Relaxed structures: I-43d Bi4Ge3O12(110) on F-43m InP(110)

2 cells of Bi4Ge3O12(110) on 6 of InP(110), with [001] along [1-1-1]; the film is strained by −2.6% and −2.6% in the plane and +1.8% along its normal. The learned potential PET-MAD placed the film on the substrate, for up to three pairs of terminations. DFT then relaxed up to 6 Å on each side of the interface, with the rest of the substrate held and the rest of the film rigid, and the same atoms of each slab alone.

The interface (40 Bi, 30 Ge, 66 In, 120 O and 66 P atoms), relaxed in r2SCAN+rVV10:
322
Lattice="8.3241 5.886 0 -8.3241 11.772 0 0 0 56" pbc="T T F"
P -2.083 4.235 7.614
P 2.079 4.235 7.614
P -6.245 10.121 7.614
P -2.083 10.121 7.614
P 2.079 10.121 7.614
P -2.083 16.007 7.614
In -0.003 5.468 8.275
In 4.159 5.468 8.275
In -4.165 11.354 8.275
In -0.003 11.354 8.275
In 4.16 11.354 8.275
In -0.003 17.24 8.275
In 2.084 2.93 9.834
In -2.079 8.816 9.834
In 2.084 8.816 9.834
In 6.246 8.816 9.834
In -2.079 14.702 9.834
In 2.084 14.702 9.834
P 0.002 1.466 9.934
P -4.16 7.352 9.934
P 0.002 7.352 9.934
P 4.164 7.352 9.934
P -4.16 13.238 9.934
P 0.002 13.238 9.934
P -2.08 4.383 11.968
P 2.082 4.383 11.968
In 0.002 5.865 12.028
In 4.164 5.865 12.028
P -6.242 10.269 11.968
P -2.08 10.269 11.968
P 2.082 10.269 11.968
In -4.16 11.752 12.028
In 0.002 11.752 12.028
In 4.164 11.752 12.028
P -2.08 16.155 11.968
In 0.002 17.638 12.028
P 0 1.472 14.074
In -2.081 2.943 14.074
In 2.081 2.943 14.074
P -4.162 7.358 14.074
P 0 7.358 14.074
P 4.162 7.358 14.074
In -6.243 8.829 14.074
In -2.081 8.829 14.074
In 2.081 8.829 14.074
P -4.162 13.244 14.074
P 0 13.244 14.074
In -2.081 14.715 14.074
In 0 0 16.155
P -2.081 4.415 16.155
P 2.081 4.415 16.155
P 6.243 4.414 16.155
In -4.162 5.886 16.155
In 0 5.886 16.155
In 4.162 5.886 16.155
P -6.243 10.301 16.155
P -2.081 10.301 16.155
P 2.081 10.301 16.155
In -4.162 11.772 16.155
In 0 11.772 16.155
P 0 1.472 18.236
In -2.081 2.943 18.236
In 2.081 2.943 18.236
P -4.162 7.358 18.236
P 0 7.358 18.236
P 4.162 7.358 18.236
In -6.243 8.829 18.236
In -2.081 8.829 18.236
In 2.081 8.829 18.236
P -4.162 13.244 18.236
P 0 13.244 18.236
In -2.081 14.715 18.236
In 0 0 20.317
P -2.081 4.415 20.317
P 2.081 4.415 20.317
P 6.243 4.414 20.317
In -4.162 5.886 20.317
In 0 5.886 20.317
In 4.162 5.886 20.317
P -6.243 10.301 20.317
P -2.081 10.301 20.317
P 2.081 10.301 20.317
In -4.162 11.772 20.317
In 0 11.772 20.317
P 0 1.472 22.398
In -2.081 2.943 22.398
In 2.081 2.943 22.398
P -4.162 7.358 22.398
P 0 7.358 22.398
P 4.162 7.358 22.398
In -6.243 8.829 22.398
In -2.081 8.829 22.398
In 2.081 8.829 22.398
P -4.162 13.244 22.398
P 0 13.244 22.398
In -2.081 14.715 22.398
P 6.232 4.453 24.406
In 4.128 5.882 24.418
P 2.064 10.35 24.424
In -8.256 11.678 24.371
P 2.072 4.416 24.472
P -2.115 4.471 24.458
In -0.007 5.91 24.544
P -6.17 10.222 24.522
In -4.142 11.762 24.505
In -0.043 11.752 24.465
In -4.169 5.96 24.577
P -2.088 10.222 24.598
P 0.052 1.624 26.2
P 4.062 7.464 26.423
In 1.915 8.827 26.435
In 6.231 8.783 26.444
P -0.001 13.428 26.418
In -2.171 14.765 26.468
In -6.098 8.74 26.641
P -4.177 13.238 26.588
In 2.104 3.057 26.661
In -2.036 8.722 26.736
P -0.019 7.19 26.793
P -4.085 7.179 26.891
In 3.994 5.546 28.002
In 8.087 5.903 28.029
In 0.018 11.971 28.393
P 6.141 4.418 28.503
P 1.878 10.282 28.479
P -6.332 10.492 28.472
P -1.977 3.862 28.784
P -1.998 10.433 28.821
In -4.209 11.906 28.779
P 2.168 4.185 28.936
In 0.005 5.488 28.918
In 4.192 11.156 28.899
O -0.182 1.044 29.85
Ge -1.01 2.426 30.549
Bi 1.993 8.312 30.495
O -0.153 12.254 30.631
O -4.824 12.61 30.619
O -0.671 6.464 30.692
O 3.76 9.491 30.719
O -3.919 6.202 30.871
Ge -0.785 10.607 30.867
Bi -7.155 10.764 30.948
O -0.65 15.409 30.907
O 0.164 3.577 31.109
O 4.34 3.503 31.337
Bi -2.496 7.879 31.42
O 0.541 9.549 31.401
Bi 5.802 4.982 31.477
O 1.922 5.723 31.715
O 1.835 14.657 31.679
Ge -4.05 13.621 31.815
O 6.523 7.504 31.896
Ge 4.306 10.644 31.933
O -1.861 10.176 32.164
O -2.453 12.966 32.202
Bi -0.45 13.833 32.33
Bi -0.18 5.194 32.431
O -2.437 4.35 32.488
O 2.536 8.107 32.766
O -5.503 10.934 32.931
Ge 2.824 6.354 33.04
O -3.886 8.53 33.008
O 4.531 6.044 33.094
Ge -5.486 9.187 33.06
O -1.672 7.134 33.213
O 3.203 10.887 33.263
O -1.768 15.78 33.312
O -4.864 13.601 33.402
Bi 5.735 8.164 33.81
Bi -2.697 11.115 33.931
Bi -6.683 12.584 33.946
Bi 1.483 9.649 33.969
O -0.68 3.18 34.274
O -0.803 12.043 34.324
O 2.268 5.679 34.571
O 2.257 14.421 34.581
Ge -1.393 7.819 34.815
Ge -1.347 16.605 34.811
O 6.743 6.551 34.949
O 0.393 16.482 34.928
O 0.34 7.724 35.001
O -1.726 9.513 35.05
Bi 3.717 3.712 35.153
Bi -4.636 6.639 35.156
O 1.754 2.694 35.384
O 1.717 11.556 35.403
O 2.734 8.742 35.484
O -5.639 11.68 35.549
Ge 0.176 3.408 35.766
Ge 0.155 12.252 35.778
O -2.333 7.011 36.05
O -2.333 15.84 36.05
O 0.079 5.11 36.192
O 0.079 13.94 36.192
Bi 1.603 6.64 36.414
Bi -6.721 9.583 36.414
O 5.317 8.498 36.451
O -3.007 11.441 36.451
O 4.226 11 36.636
O -4.098 13.943 36.636
Ge 3.804 9.312 36.742
Ge -4.52 12.255 36.742
O 3.049 4.701 37.022
O -5.276 7.644 37.022
O -0.282 2.596 37.259
O -0.282 11.425 37.259
Bi -1.891 5.588 37.683
Bi 6.432 7.058 37.652
Bi -1.892 10.001 37.652
Bi -1.891 14.417 37.683
O -0.283 7.014 38.076
O -0.283 15.843 38.076
O 3.046 9.115 38.315
O -5.278 12.058 38.315
Ge 3.807 4.898 38.594
Ge -4.517 7.841 38.594
O 4.23 6.586 38.701
O -4.094 9.529 38.701
Bi 1.603 2.224 38.921
O 5.323 4.088 38.885
O -3.001 7.031 38.885
Bi 1.603 11.053 38.921
O 0.076 0.698 39.143
O 0.076 9.527 39.143
O 5.99 8.477 39.285
O -2.334 11.42 39.285
Ge 0.18 7.834 39.553
Ge 0.18 16.663 39.553
O 2.737 4.257 39.822
O 2.737 13.086 39.822
O 1.74 7.175 39.967
O -6.585 10.118 39.967
O -1.638 5.103 40.218
Bi 3.692 8.102 40.184
Bi -4.632 11.045 40.184
O -1.638 13.932 40.218
O 0.35 3.24 40.4
O 0.35 12.069 40.4
Ge -1.382 3.403 40.509
Ge -1.382 12.232 40.509
O 2.349 10.107 40.788
O -5.975 13.05 40.788
O -0.739 7.661 41.035
O -0.739 16.49 41.035
Bi 1.539 5.156 41.445
Bi -2.627 6.631 41.424
Bi 1.539 13.985 41.445
Bi -2.627 15.46 41.424
O 3.425 6.189 41.835
O -4.899 9.132 41.835
O -1.812 2.75 42.081
O -1.812 11.579 42.081
Ge 2.784 10.76 42.359
Ge -5.54 13.703 42.359
O 4.515 10.593 42.466
O -3.809 13.537 42.466
O 2.534 3.632 42.649
O 2.534 12.461 42.649
Bi -0.47 0.744 42.687
Bi -0.47 9.573 42.687
O 5.902 5.7 42.902
O -2.422 8.643 42.902
O -1.435 5.732 43.052
O -1.435 14.561 43.052
Ge 4.343 6.362 43.317
Ge -3.981 9.305 43.317
O 4.227 8.1 43.595
O 1.832 9.963 43.581
O -4.097 11.043 43.595
O -6.492 12.906 43.581
Bi -2.542 3.729 43.955
O 1.183 5.537 44
Bi -2.542 12.558 43.955
O 1.183 14.366 44
O 0.089 8.024 44.134
O 0.088 16.853 44.134
Ge -0.34 6.34 44.272
Ge -0.34 15.169 44.272
O 7.077 7.542 44.59
O -1.247 10.485 44.59
O 3.803 5.702 44.838
O -4.521 8.645 44.838
Bi 2.404 8.47 45.038
Bi -5.92 11.413 45.038
Bi 2.34 4.1 45.185
Bi 2.34 12.929 45.185
O 3.922 9.94 45.644
O -4.402 12.883 45.644
O -1.168 6.095 45.8
O -1.168 14.924 45.8
O 0.062 3.662 45.97
O 0.062 12.491 45.97
Ge -0.357 1.987 46.056
Ge -0.357 10.816 46.056
O 1.132 0.985 46.253
O 1.132 9.814 46.253
O 4.33 3.683 46.659
O -3.995 6.626 46.659
Bi 6.027 5.143 46.785
Bi -2.297 8.086 46.785
O 1.888 5.371 46.982
O 1.888 14.2 46.982
Ge 4.162 10.836 47.181
Ge -4.162 13.779 47.181
O -0.958 1.427 47.592
O -0.958 10.256 47.592
Bi -0.693 5.158 47.727
Ge 3.086 6.338 47.697
O 2.587 7.968 47.666
Ge -5.238 9.281 47.697
O -5.737 10.911 47.666
Bi -0.693 13.987 47.727
O -2.657 4.405 47.847
O -2.657 13.234 47.847
O -1.062 7.231 48.219
O -1.062 16.06 48.219
O 2.773 1.962 48.265
O 4.608 6.011 48.299
O -3.716 8.954 48.299
O 2.773 10.791 48.265
Bi 1.137 9.459 48.385
Bi -7.187 12.402 48.385

The strained slab of I-43d Bi4Ge3O12(110) alone (40 Bi, 30 Ge and 120 O atoms), relaxed in r2SCAN+rVV10:
190
Lattice="8.3241 5.886 0 -8.3241 11.772 0 0 0 32" pbc="T T F"
O 0.323 0.477 6.84
Bi -7.187 10.331 7.287
O 0.028 3.449 7.381
Bi 2.036 8.057 7.396
O -0.397 12.46 7.538
O -0.763 6.606 7.577
O 3.846 9.113 7.602
O -0.824 15.542 7.656
Ge 0.308 1.838 7.923
O -3.959 6.135 7.926
O 1.085 9.989 7.903
Bi -2.539 7.672 8.134
Ge -0.324 10.888 8.121
O 2.201 5.901 8.212
Bi 5.688 5.208 8.337
O -3.049 13.06 8.47
O 2.029 1.813 8.59
Ge 4.376 10.436 8.64
O 4.063 3.839 8.659
O 1.438 14.282 8.725
Bi -0.236 5.016 8.826
Ge -4.505 13.914 8.908
O -1.533 10.096 9.007
O -2.279 4.149 9.072
O 7.413 7.158 9.129
Bi -0.899 13.927 9.094
O -6.337 10.882 9.292
O -4.053 9.198 9.533
O 2.187 8.01 9.56
Ge 2.815 6.342 9.792
O 4.568 6.376 9.82
Ge -5.772 9.23 9.793
O -1.971 7.038 10.094
O -1.89 16.054 10.107
O 3.492 10.53 10.191
Bi 6.017 8.196 10.598
O -4.707 13.456 10.615
Bi -2.795 10.945 10.66
Bi 1.568 9.712 10.807
Bi -6.783 12.623 10.849
O -0.454 3.23 11.057
O -0.808 12.005 11.069
O 2.25 5.645 11.28
O -5.93 8.647 11.433
Ge -1.413 7.776 11.575
O 0.375 16.428 11.713
Ge -1.342 16.672 11.666
O 0.309 7.763 11.817
O -1.866 9.454 11.821
Bi 3.751 3.679 11.977
O 6.811 6.605 11.955
Bi -4.589 6.651 11.972
O 1.729 11.611 12.177
O 2.7 8.726 12.321
O -5.569 11.559 12.326
O 1.826 2.69 12.354
Ge 0.122 12.256 12.545
Ge 0.261 3.429 12.62
O -2.329 7.012 12.853
O -2.328 15.841 12.853
O 0.083 5.112 12.995
O 0.083 13.941 12.995
Bi 1.607 6.641 13.217
Bi -6.717 9.584 13.217
O 5.321 8.499 13.254
O -3.003 11.442 13.254
O 4.23 11.001 13.439
O -4.094 13.944 13.439
Ge 3.808 9.313 13.544
Ge -4.516 12.256 13.544
O 3.053 4.702 13.825
O -5.272 7.646 13.825
O -0.278 2.598 14.061
O -0.278 11.427 14.061
Bi -1.887 5.59 14.485
Bi 6.436 7.059 14.454
Bi -1.888 10.002 14.454
Bi -1.887 14.419 14.485
O -0.279 7.015 14.878
O -0.279 15.844 14.878
O 3.05 9.116 15.117
O -5.274 12.059 15.117
Ge 3.812 4.899 15.396
Ge -4.513 7.842 15.396
O 4.234 6.588 15.504
O -4.09 9.531 15.504
Bi 1.607 2.226 15.724
O 5.327 4.09 15.688
O -2.997 7.033 15.688
Bi 1.607 11.055 15.724
O 0.08 0.699 15.946
O 0.08 9.528 15.946
O 5.994 8.479 16.087
O -2.33 11.422 16.087
Ge 0.184 7.835 16.356
Ge 0.184 16.664 16.356
O 2.741 4.259 16.624
O 2.741 13.088 16.624
O 1.744 7.176 16.77
O -6.58 10.119 16.77
O -1.634 5.104 17.02
Bi 3.696 8.103 16.986
Bi -4.628 11.046 16.986
O -1.634 13.933 17.02
O 0.354 3.241 17.203
O 0.354 12.07 17.203
Ge -1.378 3.404 17.312
Ge -1.378 12.233 17.312
O 2.353 10.108 17.591
O -5.971 13.051 17.591
O -0.735 7.662 17.838
O -0.735 16.491 17.838
Bi 1.543 5.157 18.248
Bi -2.623 6.632 18.226
Bi 1.543 13.986 18.248
Bi -2.623 15.461 18.226
O 3.429 6.19 18.637
O -4.895 9.133 18.637
O -1.808 2.752 18.884
O -1.808 11.581 18.884
Ge 2.788 10.761 19.161
Ge -5.536 13.704 19.161
O 4.519 10.595 19.268
O -3.805 13.538 19.268
Bi -0.466 0.746 19.489
O 2.538 3.633 19.451
Bi -0.466 9.575 19.489
O 2.538 12.462 19.451
O 5.906 5.702 19.705
O -2.418 8.645 19.705
O -1.431 5.733 19.855
O -1.431 14.562 19.855
Ge 4.347 6.363 20.119
Ge -3.977 9.306 20.119
O 4.231 8.101 20.398
O 1.836 9.964 20.384
O -4.093 11.045 20.398
O -6.488 12.907 20.384
Bi -2.538 3.73 20.758
O 1.187 5.538 20.803
Bi -2.538 12.559 20.758
O 1.187 14.367 20.803
O 0.092 8.025 20.936
O 0.093 16.854 20.936
Ge -0.336 6.341 21.074
Ge -0.336 15.17 21.074
O 7.081 7.543 21.393
O -1.243 10.486 21.393
O 3.807 5.703 21.64
O -4.517 8.646 21.64
Bi 2.408 8.471 21.841
Bi -5.916 11.414 21.841
Bi 2.344 4.101 21.987
Bi 2.344 12.93 21.987
O 3.926 9.942 22.447
O -4.398 12.885 22.447
O -1.163 6.096 22.602
O -1.164 14.925 22.602
O 0.066 3.663 22.772
O 0.066 12.492 22.772
Ge -0.353 1.988 22.858
Ge -0.353 10.817 22.858
O 1.136 0.986 23.055
O 1.136 9.815 23.055
O 4.334 3.684 23.461
O -3.99 6.627 23.461
Bi 6.031 5.144 23.588
Bi -2.293 8.087 23.588
O 1.893 5.372 23.785
O 1.893 14.201 23.785
Ge 4.166 10.838 23.983
Ge -4.158 13.781 23.983
O -0.954 1.428 24.395
O -0.954 10.257 24.395
Bi -0.689 5.159 24.53
Ge 3.09 6.339 24.5
O 2.591 7.969 24.468
Ge -5.234 9.282 24.5
O -5.733 10.912 24.468
Bi -0.689 13.988 24.53
O -2.653 4.406 24.65
O -2.653 13.235 24.65
O -1.058 7.232 25.022
O -1.058 16.061 25.022
O 2.777 1.963 25.067
O 4.612 6.012 25.102
O -3.712 8.955 25.102
O 2.777 10.793 25.067
Bi 1.141 9.46 25.188
Bi -7.183 12.403 25.188

The interface (40 Bi, 30 Ge, 66 In, 120 O and 66 P atoms), relaxed in r2SCAN+rVV10:
322
Lattice="8.3241 5.886 0 -8.3241 11.772 0 0 0 56" pbc="T T F"
P -2.083 4.235 7.092
P 2.079 4.235 7.092
P -6.245 10.121 7.092
P -2.083 10.121 7.092
P 2.079 10.121 7.092
P -2.083 16.007 7.092
In -0.003 5.468 7.753
In 4.159 5.468 7.753
In -4.165 11.354 7.753
In -0.003 11.354 7.753
In 4.16 11.354 7.753
In -0.003 17.24 7.753
In 2.084 2.93 9.313
In -2.079 8.816 9.313
In 2.084 8.816 9.313
In 6.246 8.816 9.313
In -2.079 14.702 9.313
In 2.084 14.702 9.313
P 0.002 1.466 9.413
P -4.16 7.352 9.413
P 0.002 7.352 9.413
P 4.164 7.352 9.413
P -4.16 13.238 9.413
P 0.002 13.238 9.413
P -2.08 4.383 11.447
P 2.082 4.383 11.447
P -6.242 10.269 11.447
P -2.08 10.269 11.447
P 2.082 10.269 11.447
P -2.08 16.155 11.447
In 0.002 5.865 11.507
In 4.164 5.865 11.507
In -4.16 11.752 11.507
In 0.002 11.752 11.507
In 4.164 11.752 11.507
In 0.002 17.638 11.507
P 0 1.472 13.553
In -2.081 2.943 13.553
In 2.081 2.943 13.553
P -4.162 7.358 13.553
P 0 7.358 13.553
P 4.162 7.358 13.553
In -6.243 8.829 13.553
In -2.081 8.829 13.553
In 2.081 8.829 13.553
P -4.162 13.244 13.553
P 0 13.244 13.553
In -2.081 14.715 13.553
In 0 0 15.634
P -2.081 4.415 15.634
P 2.081 4.415 15.634
P 6.243 4.414 15.634
In -4.162 5.886 15.634
In 0 5.886 15.634
In 4.162 5.886 15.634
P -6.243 10.301 15.634
P -2.081 10.301 15.634
P 2.081 10.301 15.634
In -4.162 11.772 15.634
In 0 11.772 15.634
P 0 1.472 17.715
In -2.081 2.943 17.715
In 2.081 2.943 17.715
P -4.162 7.358 17.715
P 0 7.358 17.715
P 4.162 7.358 17.715
In -6.243 8.829 17.715
In -2.081 8.829 17.715
In 2.081 8.829 17.715
P -4.162 13.244 17.715
P 0 13.244 17.715
In -2.081 14.715 17.715
In 0 0 19.796
P -2.081 4.415 19.796
P 2.081 4.415 19.796
P 6.243 4.414 19.796
In -4.162 5.886 19.796
In 0 5.886 19.796
In 4.162 5.886 19.796
P -6.243 10.301 19.796
P -2.081 10.301 19.796
P 2.081 10.301 19.796
In -4.162 11.772 19.796
In 0 11.772 19.796
P 0 1.472 21.877
In -2.081 2.943 21.877
In 2.081 2.943 21.877
P -4.162 7.358 21.877
P 0 7.358 21.877
P 4.162 7.358 21.877
In -6.243 8.829 21.877
In -2.081 8.829 21.877
In 2.081 8.829 21.877
P -4.162 13.244 21.877
P 0 13.244 21.877
In -2.081 14.715 21.877
P -2.061 4.505 23.887
In 4.218 5.822 23.89
In 0.074 5.884 23.95
P 2.055 10.335 23.898
In -4.146 11.723 23.925
P 2.129 4.367 24.026
In -4.181 5.932 24.011
P -6.228 10.248 24.007
P -2.063 10.248 23.985
In -8.266 11.799 23.989
In -0.035 11.798 23.973
P -2.003 16.176 23.977
P 4.235 7.492 25.813
In 2.085 8.832 25.927
In -2.036 3.092 25.959
P -4.038 13.245 25.965
P 0.019 1.589 26.052
P 0.022 7.259 26.108
In -6.139 8.714 26.099
In -2.112 8.74 26.078
P 0.028 13.205 26.129
In -2.003 14.763 26.122
In 2.212 2.888 26.164
P -4.113 7.188 26.213
In 4.404 5.94 27.708
In -0.056 11.224 27.761
In -0.032 5.427 27.93
In -3.881 11.59 27.853
In 8.23 5.857 27.987
P 2.283 10.342 27.951
P -6.189 10.443 27.978
P -2.355 4.248 28.274
P 2.302 4.485 28.25
P -2.063 9.914 28.315
P -2.083 16.1 28.273
In -4.245 6.331 28.839
O 5.935 8.83 29.247
Bi 1.791 8.363 29.636
O -3.521 12.752 29.579
O 4.087 6.818 29.686
O 0.148 0.694 29.957
O 0.569 9.802 30.596
Bi 3.561 4.888 30.659
Ge 4.953 8.233 30.721
Bi -6.603 10.337 30.659
O 3.335 8.957 30.932
O -4.285 10.196 30.974
Ge -4.027 11.974 31.026
O -0.595 7.382 31.125
Bi -1.859 5.633 31.341
Ge 7.594 6.321 31.432
O -5.728 12.285 31.374
Bi -1.958 14.644 31.419
O 5.923 6.895 31.517
O 2.04 5.945 31.612
O -0.63 16.336 31.655
Ge -0.414 8.983 31.774
O 2.23 14.252 31.808
O 5.6 9.449 31.933
O -1.927 9.776 32.172
O 2.066 3.335 32.289
O -3.036 12.628 32.302
Bi -3.83 8.875 32.648
O -0.561 13.65 32.646
O -0.441 4.781 32.678
O 1.23 11.646 32.651
Ge 1.3 4.827 32.775
O 0.062 1.02 32.893
Ge 1.178 13.345 32.852
O -2.62 6.665 33.075
O -2.896 15.507 33.079
O 0.439 8.998 33.324
Bi 2.122 1.519 33.494
Bi 2.277 10.105 33.694
Bi -1.87 2.743 33.805
Bi -1.693 11.716 33.792
O 4.6 7.687 34.131
O -3.625 10.537 34.176
O 1.584 5.316 34.418
O 1.355 14.02 34.476
Ge -3.122 6.051 34.668
O 3.476 12.182 34.691
Ge -3.157 14.87 34.682
O -2.841 4.359 34.906
O 3.468 3.066 34.974
Bi 0.179 7.231 34.997
O -6.218 11.073 35.039
O -2.652 13.21 34.981
Bi 0.116 16.033 35.025
O 2.106 8.206 35.241
O 0.99 2.284 35.28
O 1.161 11.003 35.366
Ge 3.678 7.498 35.585
Ge -4.688 10.456 35.61
O -2.16 6.855 35.88
O -2.16 15.684 35.88
O 3.752 5.812 36.022
O -4.572 8.755 36.022
Bi 2.228 4.283 36.244
Bi 2.228 13.112 36.244
O -1.486 2.425 36.282
O -1.486 11.254 36.282
O 7.929 5.809 36.466
O -0.395 8.752 36.466
Ge 0.027 1.611 36.572
Ge 0.027 10.44 36.572
O 0.783 6.221 36.852
O 0.783 15.051 36.852
O 4.114 8.326 37.089
O -4.21 11.269 37.089
Bi -2.601 3.865 37.482
Bi 5.723 5.334 37.513
Bi -2.602 8.277 37.513
Bi -2.601 12.694 37.482
O 4.114 3.909 37.906
O -4.21 6.852 37.906
O 0.785 1.808 38.145
O 0.785 10.637 38.145
Ge 0.024 6.025 38.424
Ge 0.024 14.854 38.424
O -0.399 4.336 38.531
O -0.399 13.165 38.531
O -1.492 6.834 38.715
O -1.492 15.663 38.715
Bi 2.228 8.698 38.751
Bi -6.096 11.641 38.751
O 3.755 10.225 38.973
O -4.569 13.168 38.973
O 6.165 8.331 39.115
O -2.159 11.274 39.115
Ge 3.651 3.089 39.383
Ge 3.651 11.918 39.383
O 1.094 6.665 39.652
O 1.094 15.494 39.652
O 2.092 3.748 39.797
O 2.092 12.577 39.797
Bi 0.139 2.821 40.014
O 5.469 5.82 40.048
O -2.855 8.763 40.048
Bi 0.139 11.65 40.014
O 3.481 7.683 40.23
O -4.843 10.626 40.23
Ge 5.213 7.52 40.339
Ge -3.111 10.463 40.339
O 1.482 9.645 40.618
O -6.842 12.588 40.618
O 4.57 3.262 40.865
O -3.754 6.205 40.865
Bi 2.292 5.767 41.275
Bi -1.866 7.235 41.254
Bi -6.032 8.71 41.275
Bi -1.866 16.064 41.254
O 0.406 4.734 41.665
O 0.406 13.563 41.665
O 5.643 8.172 41.912
O -2.681 11.115 41.912
Ge 1.047 8.992 42.189
Ge -7.277 11.935 42.189
O 7.64 6.215 42.296
O -0.684 9.158 42.296
O 1.297 7.291 42.479
O -7.027 10.234 42.479
Bi 4.301 10.178 42.517
Bi -4.023 13.121 42.517
O -2.071 5.222 42.732
O -2.071 14.051 42.732
O 5.267 5.191 42.882
O -3.058 8.134 42.882
Ge -0.512 4.561 43.147
Ge -0.512 13.39 43.147
O 2.042 9.773 43.392
O -6.282 12.716 43.392
O -0.405 2.881 43.564
O -0.405 11.71 43.564
O 2.7 5.488 43.764
Bi 6.404 7.244 43.783
O -5.624 8.431 43.764
Bi -1.92 10.187 43.783
O 3.749 2.909 43.9
O 3.749 11.738 43.9
Ge 4.158 4.579 44.086
Ge -4.167 7.522 44.086
O 4.896 9.096 44.384
O -3.428 12.039 44.384
O -0.116 5.419 44.647
O -0.116 14.248 44.647
Bi 1.554 6.962 44.92
Bi -6.77 9.905 44.92
Bi 1.612 2.401 45.077
Bi 1.612 11.23 45.077
O 0.153 0.812 45.337
O 0.153 9.641 45.337
O 4.804 4.735 45.726
O -3.52 7.678 45.726
Ge 4.264 9.107 46.041
Ge -4.06 12.05 46.041
Bi -1.73 5.679 46.272
O 3.526 7.512 46.284
O 2.989 10.225 46.332
O -4.798 10.455 46.284
O -5.335 13.168 46.332
Bi -1.73 14.508 46.272
O 1.994 5.387 46.432
O 1.994 14.216 46.432
O -0.341 7.333 46.45
O -0.341 16.162 46.45
Ge 7.87 6.061 46.864
Ge -0.455 9.005 46.864
O 6.27 6.872 47.045
O -2.054 9.815 47.045
O 5.64 9.534 47.059
O -2.684 12.477 47.059
O 0.45 3.115 47.186
O 0.449 11.944 47.186
Bi 3.938 5.749 47.454
Bi -4.386 8.692 47.454
Ge 1.022 4.699 47.797
Ge 1.022 13.528 47.797
O -0.623 5.279 48.064
O -0.623 14.108 48.064
O 0.115 0.705 48.407
Bi -1.196 2.464 48.412
O 0.115 9.534 48.407
Bi -1.196 11.293 48.412
O 2.309 4.814 48.914
O 2.309 13.643 48.914
